Relaxed structures: IrBiSb

One point defect at a time was put into IrBiSb: Ir-on-Sb antisite; Bi-on-Sb antisite; Sb-on-Bi antisite. The perfect cell has 36 atoms. Its lattice was held, and the atoms relaxed.

IrBiSb (P-1), relaxed in HSE06:
{"group": "P-1", "cell": {"a": 6.68, "b": 6.758, "c": 6.834, "alpha": 115.26, "beta": 90.0, "gamma": 90.0}, "sites": [["Bi", "2i", 0.1363, 0.6497, 0.3742], ["Bi", "2i", 0.3635, 0.6495, 0.8743], ["Ir", "2i", 0.0068, 0.2181, 0.2064], ["Ir", "2i", 0.4934, 0.2179, 0.7065], ["Sb", "2i", 0.1395, 0.1522, 0.8258], ["Sb", "2i", 0.3606, 0.1531, 0.3265]]}

IrBiSb (P-1), relaxed in PBEsol:
{"group": "P-1", "cell": {"a": 6.684, "b": 6.76, "c": 6.848, "alpha": 115.36, "beta": 90.0, "gamma": 90.0}, "sites": [["Bi", "2i", 0.1378, 0.3512, 0.6241], ["Bi", "2i", 0.3621, 0.3513, 0.124], ["Ir", "2i", 0.0066, 0.783, 0.7955], ["Ir", "2i", 0.4935, 0.7833, 0.2953], ["Sb", "2i", 0.1399, 0.8478, 0.1754], ["Sb", "2i", 0.36, 0.8468, 0.6745]]}

IrBiSb (P-1), relaxed in r2SCAN:
{"group": "P-1", "cell": {"a": 6.715, "b": 6.804, "c": 6.876, "alpha": 114.95, "beta": 90.0, "gamma": 90.0}, "sites": [["Bi", "2i", 0.1365, 0.6487, 0.374], ["Bi", "2i", 0.3634, 0.6487, 0.8741], ["Ir", "2i", 0.0073, 0.2178, 0.2071], ["Ir", "2i", 0.4928, 0.2177, 0.7072], ["Sb", "2i", 0.1393, 0.1517, 0.8271], ["Sb", "2i", 0.3607, 0.1525, 0.3278]]}

A neutral Ir-on-Sb antisite in IrBiSb (P-1), 36-atom cell, relaxed in HSE06:
36
Lattice="6.7575 6.6796 -0.0032 2.9131 -6.6796 -6.1819 -3.8444 6.6796 -6.1787" pbc="T T T"
Bi 0.993 2.527 -11.527
Ir -0.083 -0.061 -11.089
Ir 3.506 3.29 -10.545
Sb 5.926 4.248 -10.349
Bi 2.308 5.716 -10.023
Bi -0.388 0.92 -8.512
Bi 6.377 0.913 -8.495
Sb 2.843 2.406 -8.191
Sb 2.818 9.094 -8.186
Ir -1.529 3.424 -8.12
Ir 5.255 3.38 -7.992
Ir 2.028 0.04 -7.452
Ir 2.042 6.722 -7.447
Sb 4.457 5.745 -7.261
Sb -2.315 5.757 -7.276
Sb 4.432 -0.931 -7.247
Bi 0.879 4.241 -6.984
Bi 0.932 -2.441 -6.898
Bi 4.924 9.103 -5.462
Bi 4.955 2.406 -5.385
Sb 1.366 0.945 -5.105
Sb 8.12 0.924 -5.099
Sb 1.371 7.609 -5.1
Ir 3.754 -0.081 -4.883
Ir 3.786 6.625 -4.906
Ir 0.58 3.301 -4.374
Ir 3.127 -2.417 -4.267
Ir 7.458 3.302 -4.318
Sb 2.993 4.263 -4.174
Bi -0.571 5.762 -3.865
Bi 6.235 5.775 -3.857
Bi 3.453 0.918 -2.288
Sb -0.086 2.415 -2.016
Ir 2.317 3.398 -1.82
Ir 5.881 6.736 -1.272
Bi 4.731 4.262 -0.766

A neutral Ir-on-Sb antisite in IrBiSb (P-1), 36-atom cell, relaxed in PBEsol:
36
Lattice="6.7604 6.6844 -0.0118 2.9223 -6.6844 -6.1927 -3.8381 6.6844 -6.1808" pbc="T T T"
Bi 1.004 2.533 -11.546
Ir -0.077 -0.061 -11.118
Ir 3.527 3.294 -10.547
Sb 5.95 4.251 -10.372
Bi 2.292 5.696 -10.017
Bi -0.36 0.929 -8.531
Bi 6.407 0.922 -8.525
Sb 2.858 2.406 -8.192
Ir -1.525 3.435 -8.165
Sb 2.821 9.102 -8.184
Ir 5.274 3.377 -8.017
Ir 2.048 0.041 -7.449
Ir 2.063 6.725 -7.442
Sb 4.451 -0.939 -7.269
Sb 4.479 5.742 -7.285
Sb -2.301 5.758 -7.286
Bi 0.878 4.255 -6.989
Bi 0.952 -2.432 -6.884
Bi 4.947 9.101 -5.499
Bi 4.985 2.39 -5.409
Sb 1.361 0.95 -5.109
Sb 8.112 0.92 -5.102
Sb 1.372 7.621 -5.101
Ir 3.744 -0.102 -4.903
Ir 3.79 6.631 -4.933
Ir 0.586 3.307 -4.37
Ir 3.108 -2.411 -4.299
Ir 7.479 3.311 -4.307
Sb 3.003 4.27 -4.196
Bi -0.582 5.761 -3.858
Bi 6.219 5.774 -3.855
Bi 3.476 0.93 -2.302
Sb -0.081 2.414 -2.016
Ir 2.328 3.398 -1.845
Ir 5.892 6.744 -1.263
Bi 4.723 4.279 -0.754

A neutral Ir-on-Sb antisite in IrBiSb (P-1), 36-atom cell, relaxed in r2SCAN:
36
Lattice="6.8044 6.7151 0.0163 2.9155 -6.7151 -6.2278 -3.8889 6.7151 -6.2441" pbc="T T T"
Bi 0.961 2.548 -11.621
Ir -0.121 -0.068 -11.184
Ir 3.504 3.305 -10.63
Sb 5.93 4.268 -10.414
Bi 2.289 5.743 -10.1
Bi -0.408 0.926 -8.59
Bi 6.404 0.919 -8.551
Sb 2.849 2.421 -8.261
Sb 2.816 9.146 -8.252
Ir -1.574 3.453 -8.204
Ir 5.269 3.401 -8.04
Ir 2.025 0.044 -7.52
Ir 2.041 6.761 -7.508
Sb 4.434 -0.934 -7.293
Sb -2.362 5.79 -7.34
Sb 4.463 5.776 -7.305
Bi 0.919 -2.452 -6.955
Bi 0.859 4.264 -7.047
Bi 4.947 9.15 -5.499
Bi 4.987 2.415 -5.416
Sb 1.367 0.944 -5.158
Sb 8.166 0.927 -5.125
Sb 1.371 7.649 -5.149
Ir 3.759 -0.104 -4.907
Ir 3.794 6.655 -4.936
Ir 0.576 3.312 -4.418
Ir 3.123 -2.429 -4.288
Ir 7.513 3.319 -4.326
Sb 2.994 4.284 -4.197
Bi -0.594 5.791 -3.906
Bi 6.258 5.806 -3.871
Bi 3.477 0.923 -2.293
Sb -0.083 2.431 -2.045
Ir 2.328 3.421 -1.829
Ir 5.921 6.78 -1.268
Bi 4.754 4.288 -0.756

A neutral Bi-on-Sb antisite in IrBiSb (P-1), 36-atom cell, relaxed in HSE06:
36
Lattice="6.7575 6.6796 -0.0032 2.9131 -6.6796 -6.1819 -3.8444 6.6796 -6.1787" pbc="T T T"
Bi 1.116 2.384 -11.616
Ir -0.057 -0.048 -11.086
Ir 3.504 3.295 -10.55
Sb 5.91 4.273 -10.346
Bi 2.377 5.78 -10.054
Bi -0.391 0.907 -8.487
Bi 6.373 0.916 -8.496
Sb 2.826 2.412 -8.203
Sb 2.819 9.082 -8.194
Ir 5.236 3.389 -8.001
Ir -1.535 3.36 -7.946
Ir 2.042 0.049 -7.458
Ir 2.033 6.721 -7.454
Sb 4.456 -0.923 -7.268
Sb -2.314 5.738 -7.256
Sb 4.444 5.749 -7.259
Bi 0.907 -2.424 -6.957
Bi 0.907 4.249 -6.953
Bi 4.905 2.451 -5.419
Bi 4.915 9.103 -5.385
Sb 1.382 0.936 -5.105
Sb 8.134 0.936 -5.107
Sb 1.379 7.608 -5.1
Ir 3.81 0.009 -4.931
Ir 3.786 6.635 -4.904
Ir 0.584 3.295 -4.361
Ir 7.297 3.282 -4.368
Bi 3.028 -2.422 -4.175
Sb 2.99 4.278 -4.165
Bi -0.545 5.766 -3.862
Bi 6.211 5.767 -3.868
Bi 3.459 0.911 -2.325
Sb -0.084 2.41 -2.014
Ir 2.329 3.384 -1.819
Ir 5.884 6.727 -1.276
Bi 4.756 4.252 -0.779

A neutral Bi-on-Sb antisite in IrBiSb (P-1), 36-atom cell, relaxed in PBEsol:
36
Lattice="6.7604 6.6844 -0.0118 2.9223 -6.6844 -6.1927 -3.8381 6.6844 -6.1808" pbc="T T T"
Bi 1.147 2.373 -11.645
Ir -0.045 -0.047 -11.111
Ir 3.521 3.299 -10.555
Sb 5.931 4.279 -10.372
Bi 2.379 5.774 -10.058
Bi -0.369 0.917 -8.508
Bi 6.398 0.927 -8.524
Sb 2.834 2.41 -8.21
Sb 2.825 9.084 -8.199
Ir -1.53 3.36 -7.964
Ir 5.246 3.392 -8.029
Ir 2.054 0.047 -7.458
Ir 2.044 6.724 -7.453
Sb 4.471 -0.926 -7.29
Sb -2.302 5.739 -7.27
Sb 4.458 5.752 -7.281
Bi 0.904 -2.416 -6.954
Bi 0.904 4.261 -6.951
Bi 4.924 2.446 -5.442
Bi 4.936 9.1 -5.407
Sb 1.386 0.939 -5.105
Sb 8.141 0.94 -5.115
Sb 1.383 7.615 -5.099
Ir 3.817 0.013 -4.955
Ir 3.792 6.642 -4.925
Ir 0.592 3.298 -4.355
Ir 7.308 3.285 -4.369
Bi 3.043 -2.425 -4.192
Sb 3.001 4.285 -4.18
Bi -0.552 5.759 -3.855
Bi 6.208 5.762 -3.869
Bi 3.473 0.92 -2.344
Sb -0.086 2.409 -2.008
Ir 2.33 3.386 -1.836
Ir 5.89 6.731 -1.272
Bi 4.748 4.266 -0.775

A neutral Bi-on-Sb antisite in IrBiSb (P-1), 36-atom cell, relaxed in r2SCAN:
36
Lattice="6.8044 6.7151 0.0163 2.9155 -6.7151 -6.2278 -3.8889 6.7151 -6.2441" pbc="T T T"
Bi 1.097 2.396 -11.715
Ir -0.093 -0.052 -11.18
Ir 3.501 3.308 -10.637
Sb 5.914 4.294 -10.412
Bi 2.357 5.809 -10.137
Bi -0.412 0.913 -8.561
Bi 6.399 0.922 -8.551
Sb 2.83 2.426 -8.275
Sb 2.822 9.131 -8.267
Ir 5.247 3.413 -8.053
Ir -1.572 3.38 -8.013
Ir 2.039 0.053 -7.522
Ir 2.029 6.76 -7.519
Sb 4.459 -0.926 -7.311
Sb -2.358 5.769 -7.319
Sb 4.446 5.782 -7.303
Bi 0.888 -2.436 -7.016
Bi 0.888 4.272 -7.012
Bi 4.927 2.464 -5.453
Bi 4.94 9.15 -5.416
Sb 1.384 0.939 -5.153
Sb 8.183 0.938 -5.136
Sb 1.382 7.646 -5.149
Ir 3.82 0.01 -4.961
Ir 3.794 6.667 -4.931
Ir 0.578 3.308 -4.401
Ir 7.335 3.293 -4.391
Bi 3.029 -2.437 -4.195
Sb 2.991 4.299 -4.185
Bi -0.566 5.795 -3.899
Bi 6.237 5.796 -3.885
Bi 3.482 0.917 -2.334
Sb -0.083 2.424 -2.039
Ir 2.337 3.407 -1.824
Ir 5.925 6.766 -1.274
Bi 4.782 4.276 -0.774

A neutral Sb-on-Bi antisite in IrBiSb (P-1), 36-atom cell, relaxed in HSE06:
36
Lattice="6.7575 6.6796 -0.0032 2.9131 -6.6796 -6.1819 -3.8444 6.6796 -6.1787" pbc="T T T"
Bi 1.069 2.433 -11.581
Ir -0.067 -0.031 -11.048
Ir 3.5 3.298 -10.551
Sb 5.912 4.27 -10.344
Bi 2.364 5.77 -10.052
Sb -0.372 0.902 -8.51
Bi 6.368 0.908 -8.495
Sb 2.826 2.417 -8.202
Sb 2.84 9.083 -8.203
Ir -1.485 3.331 -8.002
Ir 5.241 3.39 -8
Ir 1.992 0.067 -7.47
Ir 2.05 6.725 -7.461
Sb 4.423 -0.926 -7.265
Sb 4.482 5.783 -7.281
Sb -2.307 5.722 -7.238
Bi 0.904 -2.425 -6.959
Bi 0.921 4.248 -6.956
Bi 4.908 2.43 -5.409
Bi 4.924 9.1 -5.407
Sb 1.368 0.937 -5.103
Sb 8.131 0.934 -5.102
Sb 1.383 7.614 -5.108
Ir 3.775 -0.044 -4.908
Ir 3.794 6.635 -4.912
Ir 0.585 3.299 -4.361
Ir 7.341 3.295 -4.373
Sb 2.996 -2.413 -4.164
Sb 2.996 4.275 -4.166
Bi -0.544 5.774 -3.869
Bi 6.216 5.768 -3.865
Bi 3.451 0.903 -2.305
Sb -0.083 2.407 -2.013
Ir 2.323 3.388 -1.814
Ir 5.891 6.72 -1.269
Bi 4.756 4.249 -0.781

A neutral Sb-on-Bi antisite in IrBiSb (P-1), 36-atom cell, relaxed in PBEsol:
36
Lattice="6.7604 6.6844 -0.0118 2.9223 -6.6844 -6.1927 -3.8381 6.6844 -6.1808" pbc="T T T"
Bi 1.095 2.426 -11.607
Ir -0.055 -0.029 -11.07
Ir 3.517 3.301 -10.557
Sb 5.932 4.277 -10.37
Bi 2.366 5.764 -10.056
Sb -0.35 0.914 -8.531
Bi 6.392 0.918 -8.523
Sb 2.834 2.416 -8.209
Sb 2.848 9.086 -8.21
Ir -1.475 3.329 -8.021
Ir 5.25 3.391 -8.027
Ir 2 0.067 -7.472
Ir 2.063 6.729 -7.461
Sb 4.434 -0.929 -7.287
Sb 4.498 5.785 -7.303
Sb -2.294 5.72 -7.247
Bi 0.902 -2.418 -6.958
Bi 0.92 4.261 -6.954
Bi 4.928 2.423 -5.432
Bi 4.944 9.098 -5.429
Sb 1.372 0.94 -5.103
Sb 8.137 0.937 -5.112
Sb 1.388 7.623 -5.109
Ir 3.78 -0.042 -4.929
Ir 3.801 6.641 -4.935
Ir 0.593 3.302 -4.354
Ir 7.352 3.298 -4.377
Sb 3.006 -2.411 -4.179
Sb 3.007 4.282 -4.18
Bi -0.549 5.769 -3.863
Bi 6.214 5.762 -3.866
Bi 3.466 0.913 -2.321
Sb -0.085 2.404 -2.009
Ir 2.323 3.39 -1.831
Ir 5.898 6.722 -1.266
Bi 4.747 4.261 -0.778

A neutral Sb-on-Bi antisite in IrBiSb (P-1), 36-atom cell, relaxed in r2SCAN:
36
Lattice="6.8044 6.7151 0.0163 2.9155 -6.7151 -6.2278 -3.8889 6.7151 -6.2441" pbc="T T T"
Bi 1.048 2.446 -11.679
Ir -0.103 -0.034 -11.137
Ir 3.497 3.311 -10.639
Sb 5.916 4.291 -10.41
Bi 2.346 5.799 -10.135
Sb -0.394 0.908 -8.584
Bi 6.393 0.914 -8.551
Sb 2.83 2.432 -8.274
Sb 2.844 9.132 -8.275
Ir -1.519 3.35 -8.072
Ir 5.251 3.411 -8.051
Ir 1.984 0.072 -7.536
Ir 2.047 6.765 -7.525
Sb 4.424 -0.928 -7.308
Sb -2.35 5.755 -7.299
Sb 4.485 5.814 -7.324
Bi 0.884 -2.437 -7.019
Bi 0.903 4.272 -7.015
Bi 4.931 2.442 -5.442
Bi 4.948 9.147 -5.439
Sb 1.371 0.94 -5.152
Sb 1.386 7.652 -5.157
Sb 8.18 0.936 -5.133
Ir 3.783 -0.048 -4.935
Ir 3.803 6.666 -4.941
Ir 0.579 3.312 -4.401
Ir 7.382 3.308 -4.396
Sb 2.996 -2.427 -4.184
Sb 2.997 4.296 -4.186
Bi -0.564 5.803 -3.906
Bi 6.242 5.797 -3.883
Bi 3.475 0.91 -2.314
Sb -0.083 2.421 -2.039
Ir 2.33 3.411 -1.819
Ir 5.932 6.759 -1.268
Bi 4.781 4.272 -0.776
